Relaxed crystal structures

Ni5Al2Ge (I4/mmm), relaxed in r2SCAN:
{"group": "I4/mmm", "cell": {"a": 3.697, "c": 13.353}, "sites": [["Ni", "2a", 0, 0, 0], ["Ni", "8g", 0, 0.5, 0.1264], ["Al", "4e", 0, 0, 0.2463], ["Ge", "2b", 0, 0, 0.5]]}

Ni5Al2Ge (Cmmm), relaxed in r2SCAN:
{"group": "Cmmm", "cell": {"a": 7.515, "b": 6.503, "c": 3.738}, "sites": [["Ni", "2a", 0, 0, 0], ["Ni", "4e", 0.25, 0.25, 0], ["Ni", "4j", 0, 0.2837, 0.5], ["Ge", "2b", 0.5, 0, 0], ["Al", "4h", 0.2139, 0, 0.5]]}

Ni4CuAl3 (P4/mmm), relaxed in r2SCAN:
{"group": "P4/mmm", "cell": {"a": 2.859, "c": 11.224}, "sites": [["Ni", "2g", 0, 0, 0.1234], ["Ni", "2g", 0, 0, 0.3729], ["Cu", "1c", 0.5, 0.5, 0], ["Al", "1d", 0.5, 0.5, 0.5], ["Al", "2h", 0.5, 0.5, 0.2439]]}

Ni4CuAl3 (Cmmm), relaxed in r2SCAN:
{"group": "Cmmm", "cell": {"a": 7.497, "b": 6.492, "c": 3.774}, "sites": [["Cu", "2a", 0, 0, 0], ["Ni", "4e", 0.25, 0.25, 0], ["Ni", "4j", 0, 0.2736, 0.5], ["Al", "2b", 0.5, 0, 0], ["Al", "4h", 0.2288, 0, 0.5]]}

LiNi4Si (Cmmm), relaxed in r2SCAN:
{"group": "Cmmm", "cell": {"a": 3.697, "b": 9.075, "c": 3.68}, "sites": [["Li", "2a", 0, 0, 0], ["Ni", "4i", 0, 0.3419, 0], ["Ni", "4j", 0, 0.1592, 0.5], ["Si", "2c", 0.5, 0, 0.5]]}

ZrNi5B2 (Amm2), relaxed in r2SCAN:
{"group": "Amm2", "cell": {"a": 6.184, "b": 3.174, "c": 8.573}, "sites": [["Zr", "2a", 0, 0, 0.44], ["B", "2a", 0, 0, 0.7252], ["Ni", "4c", 0.1975, 0, 0.148], ["Ni", "2b", 0.5, 0, 0.5671], ["B", "2b", 0.5, 0, 0.2361], ["Ni", "4c", 0.3174, 0, 0.8494]]}
